Relaxed structures: P3221 SiO2(10-10) on F-43m SiC(110)

3 cells of SiO2(10-10) on 6 of SiC(110), with [0001] along [1-1-2]; the film is strained by +3.1% and −1.0% in the plane and −0.3% along its normal. The learned potential PET-MAD placed the film on the substrate, for up to three pairs of terminations. DFT then relaxed up to 6 Å on each side of the interface, with the rest of the substrate held and the rest of the film rigid, and the same atoms of each slab alone.

The strained slab of P3221 SiO2(10-10) alone (90 O and 45 Si atoms), relaxed in r2SCAN+rVV10:
135
Lattice="3.0762 4.3503 0 -12.3046 8.7007 0 0 0 34.56" pbc="T T F"
O -9.259 12.251 6.652
O -2.898 6.764 7.164
O -0.442 1.875 7.414
O -1.274 4.711 7.386
O -4.589 8.784 7.378
O -8.503 7.244 7.549
O -5.98 6.48 7.631
Si -0.04 0.28 7.733
O -2.928 2.68 7.67
Si -1.348 6.292 7.815
Si -4.409 7.183 7.776
Si -1.311 3.142 7.96
Si -7.514 5.947 8.002
Si -9.071 8.601 8.205
O -10.558 9.031 8.304
O -7.881 9.422 8.898
O 2.141 4.29 9.106
O -4.259 6.815 9.332
O -0.511 3.457 9.392
O -1.601 6.707 9.372
O -5.236 10.014 9.466
Si 0.973 3.694 10.054
Si -6.693 9.516 10.061
Si -2.952 6.506 10.218
O 1.44 2.254 10.694
O -2.86 4.989 10.713
O -6.674 8.024 10.688
O -7.191 10.556 11.193
O 0.838 4.746 11.304
O -3.165 7.546 11.405
O -5.905 5.794 11.83
O -9.989 8.713 11.848
O -1.751 2.915 11.904
Si -2.602 4.253 12.118
Si -6.69 7.183 12.084
Si -10.81 10.111 12.062
Si -1.557 1.393 12.392
Si -5.658 4.293 12.392
Si -9.76 7.193 12.392
O 0.007 1.066 12.623
O -4.094 3.966 12.623
O -8.196 6.866 12.623
O -1.837 5.2 13.18
O -5.939 8.1 13.18
O -10.04 11 13.18
O 0.73 5.561 13.787
O -3.372 8.462 13.787
O -7.473 11.362 13.787
Si -0.728 5.142 14.347
Si -4.829 8.043 14.347
Si -8.931 10.943 14.347
O -0.638 3.629 14.908
O -4.739 6.53 14.908
O -8.841 9.43 14.908
O -1.152 6.168 15.516
O -5.253 9.068 15.516
O -9.355 11.968 15.516
O 0.285 1.459 16.072
O -3.816 4.359 16.072
O -7.918 7.259 16.072
Si -0.546 2.824 16.302
Si -4.647 5.725 16.302
Si -8.749 8.625 16.302
Si -3.608 2.843 16.602
Si -7.709 5.743 16.602
Si -11.811 8.643 16.602
O -2.043 2.516 16.833
O -6.145 5.416 16.833
O -10.247 8.316 16.833
O 0.214 3.749 17.389
O -3.888 6.65 17.389
O -7.99 9.55 17.389
O 2.781 4.111 17.997
O -1.321 7.012 17.997
O -5.423 9.912 17.997
Si 1.323 3.692 18.557
Si -2.778 6.593 18.557
Si -6.88 9.493 18.557
O 1.413 2.179 19.118
O -2.689 5.08 19.118
O -6.79 7.98 19.118
O 0.899 4.718 19.726
O -3.202 7.618 19.726
O -7.304 10.518 19.726
O -1.766 2.909 20.281
O -5.867 5.809 20.281
O -9.969 8.709 20.281
Si -2.596 4.274 20.512
Si -6.698 7.175 20.512
Si -10.8 10.075 20.512
Si -1.557 1.393 20.812
Si -5.658 4.293 20.812
Si -9.76 7.193 20.812
O 0.007 1.066 21.043
O -4.094 3.966 21.043
O -8.196 6.866 21.043
O -1.837 5.2 21.599
O -5.939 8.1 21.599
O -10.04 11 21.599
O 0.731 5.552 22.209
O -3.371 8.452 22.209
O -7.473 11.352 22.209
Si -0.726 5.13 22.763
Si -4.828 8.03 22.763
Si -8.929 10.93 22.763
O -0.649 3.616 23.331
O -4.751 6.517 23.331
O -8.852 9.417 23.331
O -1.157 6.138 23.944
O -5.259 9.039 23.944
O -9.36 11.939 23.944
O 0.167 1.429 24.538
O -3.935 4.329 24.538
O -8.037 7.229 24.538
Si -0.604 2.832 24.737
Si -4.706 5.732 24.737
Si -8.807 8.632 24.737
Si -3.669 2.822 25.051
Si -7.77 5.722 25.051
Si -11.872 8.623 25.051
O -2.095 2.593 25.289
O -6.197 5.493 25.289
O -10.299 8.393 25.289
O 0.241 3.728 25.802
O -3.86 6.628 25.802
O -7.962 9.529 25.802
O 2.737 3.987 26.444
O -1.365 6.887 26.444
O -5.466 9.787 26.444
Si 1.365 3.284 26.88
Si -2.737 6.184 26.88
Si -6.838 9.084 26.88
O 1.173 2.297 28.003
O -2.929 5.198 28.003
O -7.03 8.098 28.003

The interface (72 C, 90 O and 117 Si atoms), relaxed in r2SCAN+rVV10:
279
Lattice="3.0762 4.3503 0 -12.3046 8.7007 0 0 0 51.84" pbc="T T F"
C -0.002 1.129 6.62
C -6.155 5.48 6.62
C -3.079 5.479 6.62
C -0.002 5.479 6.62
C -9.231 9.83 6.62
C -6.155 9.83 6.62
Si -1.542 1.952 6.857
Si -7.694 6.303 6.857
Si -4.618 6.303 6.857
Si -1.542 6.303 6.857
Si -10.77 10.653 6.857
Si -7.694 10.653 6.857
Si -0.001 0.003 8.088
C -4.616 3.291 8.126
C -1.54 3.291 8.126
C 1.536 3.291 8.126
Si -6.154 4.353 8.088
Si -3.077 4.353 8.088
Si -0.001 4.353 8.088
C -10.768 7.641 8.126
C -7.692 7.641 8.126
C -4.616 7.641 8.126
Si -9.23 8.703 8.088
Si -6.154 8.703 8.088
C -0.002 1.085 9.671
Si -1.539 2.173 9.697
Si 1.537 2.173 9.697
C -6.154 5.435 9.671
C -3.078 5.435 9.671
C -0.002 5.435 9.671
Si -7.692 6.523 9.697
Si -4.616 6.523 9.697
Si -1.539 6.523 9.697
C -9.23 9.785 9.671
C -6.154 9.785 9.671
Si -7.692 10.874 9.697
Si -0.001 0.003 11.211
C -4.616 3.267 11.215
C -1.54 3.267 11.215
C 1.536 3.267 11.215
Si -6.153 4.353 11.211
Si -3.077 4.353 11.211
Si -0.001 4.353 11.211
C -10.768 7.617 11.215
C -7.692 7.617 11.215
C -4.616 7.617 11.215
Si -9.229 8.703 11.211
Si -6.153 8.703 11.211
C 0 1.088 12.75
Si -1.538 2.175 12.75
Si 1.538 2.175 12.75
C -6.152 5.438 12.75
C -3.076 5.438 12.75
C 0 5.438 12.75
Si -7.69 6.526 12.75
Si -4.614 6.526 12.75
Si -1.538 6.526 12.75
C -9.229 9.788 12.75
C -6.152 9.788 12.75
Si -7.69 10.876 12.75
Si 0 0 14.288
C -4.614 3.263 14.288
C -1.538 3.263 14.288
C 1.538 3.263 14.288
Si -6.152 4.35 14.288
Si -3.076 4.35 14.288
Si 0 4.35 14.288
C -10.767 7.613 14.288
C -7.69 7.613 14.288
C -4.614 7.613 14.288
Si -9.229 8.701 14.288
Si -6.152 8.701 14.288
C 0 1.088 15.826
Si -1.538 2.175 15.826
Si 1.538 2.175 15.826
C -6.152 5.438 15.826
C -3.076 5.438 15.826
C 0 5.438 15.826
Si -7.69 6.526 15.826
Si -4.614 6.526 15.826
Si -1.538 6.526 15.826
C -9.229 9.788 15.826
C -6.152 9.788 15.826
Si -7.69 10.876 15.826
Si 0 0 17.364
C -4.614 3.263 17.364
C -1.538 3.263 17.364
C 1.538 3.263 17.364
Si -6.152 4.35 17.364
Si -3.076 4.35 17.364
Si 0 4.35 17.364
C -10.767 7.613 17.364
C -7.69 7.613 17.364
C -4.614 7.613 17.364
Si -9.229 8.701 17.364
Si -6.152 8.701 17.364
C -0.004 1.083 18.905
Si -1.545 2.171 18.891
Si 1.534 2.172 18.9
C -0.003 5.441 18.888
C -6.148 5.453 18.901
C -3.068 5.451 18.916
Si -7.697 6.524 18.894
Si -4.603 6.539 18.928
Si -1.529 6.54 18.911
C -9.24 9.777 18.903
C -6.154 9.778 18.908
Si -7.698 10.86 18.91
C -4.598 3.293 20.44
C -1.538 3.265 20.409
C 1.527 3.252 20.426
Si -6.131 4.373 20.43
Si -0.006 4.351 20.425
C -7.706 7.599 20.412
Si -9.246 8.681 20.444
Si -9.235 13.021 20.423
Si -3.059 4.381 20.476
C -4.599 7.635 20.498
Si -6.172 8.687 20.451
C -7.707 11.931 20.468
Si -1.531 2.132 21.943
C -0.007 5.468 21.919
C 0.025 1.08 21.985
Si 1.534 2.184 22.012
C -6.144 5.53 21.987
C -3.035 5.494 22.04
Si -7.748 6.531 21.983
Si -1.499 6.588 22.029
C -9.279 9.744 21.984
C -6.183 9.777 21.994
Si -7.73 10.81 22.015
Si -4.57 6.553 22.08
C -1.5 3.341 23.253
Si -3.001 8.587 23.255
Si -9.265 12.858 23.305
C 1.518 3.325 23.438
Si 0.022 4.343 23.448
C -7.78 7.651 23.376
C -4.552 3.42 23.475
Si -9.287 8.63 23.541
Si -6.269 8.612 23.456
Si -2.975 4.344 23.598
C -4.578 7.753 23.608
C -7.744 11.858 23.646
O -9.366 9.75 24.748
O -2.507 5.162 24.983
O -6.222 9.032 25.066
Si -0.882 5.336 25.337
Si -8.456 11.015 25.265
Si -4.814 8.253 25.432
O -0.546 6.804 25.949
O -9.038 12.442 25.878
O -7.1 5.192 26.078
O -0.359 4.288 26.476
O -4.643 7.061 26.477
O -7.938 10.303 26.66
O -8.216 7.557 26.908
O -0.232 1.702 26.991
Si -11.811 8.975 27.222
O -4.376 4.603 27.282
Si -7.637 6.103 27.347
Si -3.646 3.172 27.389
Si -8.613 9.045 27.473
O -10.229 9.166 27.486
Si -0.61 3.163 27.59
Si -4.8 6.079 27.758
O -2.164 3.27 28.01
O -6.318 6.276 28.255
O -5.6 9.603 28.253
O -1.43 6.575 28.366
O -9.398 12.549 28.469
O 0.302 3.429 28.893
O -3.942 6.483 29.049
O -8.053 9.179 28.995
Si 1.709 3.873 29.544
Si -6.594 9.645 29.537
Si -2.456 6.773 29.577
O -5.531 3.942 30.114
O 1.565 5.378 30.114
O -6.647 11.155 30.116
O -2.009 5.742 30.72
O -6.11 8.642 30.72
O -10.212 11.542 30.72
O -2.42 3.2 31.276
O -6.521 6.1 31.276
O -10.623 9.001 31.276
Si -1.589 1.835 31.507
Si -5.691 4.735 31.507
Si -9.792 7.635 31.507
Si -2.629 4.716 31.807
Si -6.73 7.617 31.807
Si -10.832 10.517 31.807
O -0.091 2.143 32.037
O -4.193 5.043 32.037
O -8.294 7.944 32.037
O 0.728 5.26 32.594
O -3.374 8.16 32.594
O -7.475 11.06 32.594
O -1.839 4.898 33.201
O -5.941 7.798 33.201
O -10.042 10.698 33.201
Si -0.382 5.317 33.761
Si -4.483 8.217 33.761
Si -8.585 11.117 33.761
O -0.472 6.83 34.322
O -4.573 9.73 34.322
O -8.675 12.63 34.322
O 0.042 4.291 34.93
O -4.059 7.192 34.93
O -8.161 10.092 34.93
O -0.369 1.75 35.486
O -4.471 4.65 35.486
O -8.572 7.55 35.486
Si -3.64 3.285 35.717
Si -7.742 6.185 35.717
Si -11.843 9.085 35.717
Si -0.578 3.266 36.017
Si -4.679 6.166 36.017
Si -8.781 9.067 36.017
O -2.142 3.593 36.247
O -6.244 6.494 36.247
O -10.345 9.394 36.247
O -1.323 6.71 36.804
O -5.425 9.61 36.804
O -9.526 12.51 36.804
O 0.212 3.448 37.411
O -3.89 6.348 37.411
O -7.992 9.248 37.411
Si 1.669 3.867 37.971
Si -2.433 6.767 37.971
Si -6.534 9.667 37.971
O 1.579 5.38 38.532
O -2.522 8.28 38.532
O -6.624 11.18 38.532
O -2.009 5.742 39.14
O -6.11 8.642 39.14
O -10.212 11.542 39.14
O -2.42 3.2 39.696
O -6.521 6.1 39.696
O -10.623 9.001 39.696
Si -1.589 1.835 39.926
Si -5.691 4.735 39.926
Si -9.792 7.635 39.926
Si -2.626 4.723 40.229
Si -6.727 7.624 40.229
Si -10.829 10.524 40.229
O -0.094 2.132 40.476
O -4.195 5.032 40.476
O -8.297 7.932 40.476
O 0.734 5.219 40.99
O -3.367 8.12 40.99
O -7.469 11.02 40.99
O -1.835 4.981 41.611
O -5.937 7.881 41.611
O -10.039 10.782 41.611
Si -0.361 5.309 42.175
Si -4.463 8.21 42.175
Si -8.564 11.11 42.175
O -3.277 2.402 42.849
O -7.378 5.303 42.849
O -11.48 8.203 42.849
O -0.022 4.132 43.264
O -4.123 7.033 43.264
O -8.225 9.933 43.264
O 0.356 1.677 44.14
O -3.746 4.577 44.14
O -7.848 7.478 44.14
Si -0.51 2.962 44.191
Si -4.611 5.862 44.191
Si -8.713 8.762 44.191
Si -3.514 2.94 44.416
Si -7.615 5.84 44.416
Si -11.717 8.74 44.416
O -1.887 2.986 44.934
O -5.989 5.887 44.934
O -10.091 8.787 44.934
O -1.502 6.544 45.224
O -5.603 9.445 45.224
O -9.705 12.345 45.224

The strained slab of P3221 SiO2(10-10) alone (90 O and 45 Si atoms), relaxed in r2SCAN+rVV10:
135
Lattice="3.0762 4.3503 0 -12.3046 8.7007 0 0 0 34.56" pbc="T T F"
O -9.71 10.471 6.957
O -1.972 4.639 7.314
O -6.312 7.588 7.572
Si -8.91 11.017 8.111
Si -0.913 5.205 8.228
Si -5.116 8.125 8.323
O -0.612 6.739 8.565
O -4.716 9.65 8.573
O -8.763 12.55 8.565
O -0.009 4.314 9.238
O -4.143 7.212 9.242
O -8.187 10.134 9.262
O -0.307 1.723 9.718
O -4.413 4.625 9.745
O -8.536 7.541 9.762
Si -3.664 3.221 9.95
Si -7.77 6.145 9.951
Si -11.86 9.021 9.954
Si -0.58 3.201 10.283
Si -4.696 6.102 10.302
Si -8.783 9.033 10.298
O -2.159 3.46 10.486
O -6.273 6.359 10.522
O -10.362 9.305 10.486
O -5.494 9.59 11.044
O -1.382 6.685 11.054
O -9.579 12.494 11.058
O 0.178 3.413 11.693
O -3.928 6.323 11.704
O -8.037 9.235 11.715
Si 1.633 3.86 12.242
Si -2.468 6.762 12.243
Si -6.57 9.665 12.244
O 1.546 5.375 12.801
O -2.547 8.277 12.801
O -6.645 11.18 12.802
O -2.028 5.741 13.411
O -6.13 8.642 13.411
O -10.231 11.542 13.411
O -2.44 3.2 13.967
O -6.541 6.1 13.967
O -10.643 9 13.967
Si -1.609 1.834 14.197
Si -5.71 4.735 14.197
Si -9.812 7.635 14.197
Si -2.648 4.716 14.497
Si -6.75 7.616 14.497
Si -10.851 10.517 14.497
O -0.111 2.143 14.728
O -4.213 5.043 14.728
O -8.314 7.944 14.728
O 0.708 5.26 15.285
O -3.393 8.16 15.285
O -7.495 11.06 15.285
O -1.859 4.898 15.892
O -5.96 7.798 15.892
O -10.062 10.698 15.892
Si -0.401 5.317 16.452
Si -4.503 8.217 16.452
Si -8.604 11.117 16.452
O -0.491 6.83 17.013
O -4.593 9.73 17.013
O -8.694 12.63 17.013
O 0.023 4.291 17.621
O -4.079 7.192 17.621
O -8.18 10.092 17.621
O -0.389 1.75 18.177
O -4.49 4.65 18.177
O -8.592 7.55 18.177
Si -3.66 3.284 18.407
Si -7.761 6.185 18.407
Si -11.863 9.085 18.407
Si -0.598 3.266 18.707
Si -4.699 6.166 18.707
Si -8.801 9.066 18.707
O -2.162 3.593 18.938
O -6.263 6.493 18.938
O -10.365 9.394 18.938
O -1.343 6.71 19.494
O -5.444 9.61 19.494
O -9.546 12.51 19.494
O 0.192 3.448 20.102
O -3.909 6.348 20.102
O -8.011 9.248 20.102
Si 1.649 3.867 20.662
Si -2.452 6.767 20.662
Si -6.554 9.667 20.662
O 1.56 5.38 21.223
O -2.542 8.28 21.223
O -6.643 11.18 21.223
O -2.028 5.741 21.831
O -6.13 8.642 21.831
O -10.231 11.542 21.831
O -2.44 3.2 22.386
O -6.541 6.1 22.386
O -10.643 9 22.386
Si -1.609 1.834 22.617
Si -5.71 4.735 22.617
Si -9.812 7.635 22.617
Si -2.645 4.723 22.919
Si -6.747 7.624 22.919
Si -10.848 10.524 22.919
O -0.113 2.132 23.167
O -4.215 5.032 23.167
O -8.316 7.932 23.167
O 0.715 5.219 23.681
O -3.387 8.12 23.681
O -7.488 11.02 23.681
O -1.855 4.981 24.301
O -5.957 7.881 24.301
O -10.058 10.781 24.301
Si -0.381 5.309 24.866
Si -4.482 8.21 24.866
Si -8.584 11.11 24.866
O -3.296 2.402 25.54
O -7.398 5.303 25.54
O -11.499 8.203 25.54
O -0.041 4.132 25.955
O -4.143 7.032 25.955
O -8.244 9.933 25.955
O 0.336 1.677 26.831
O -3.766 4.577 26.831
O -7.867 7.477 26.831
Si -0.529 2.962 26.881
Si -4.631 5.862 26.881
Si -8.732 8.762 26.881
Si -3.533 2.939 27.106
Si -7.635 5.84 27.106
Si -11.736 8.74 27.106
O -1.907 2.986 27.624
O -6.009 5.886 27.624
O -10.11 8.787 27.624
O -1.521 6.544 27.914
O -5.623 9.444 27.914
O -9.724 12.345 27.914
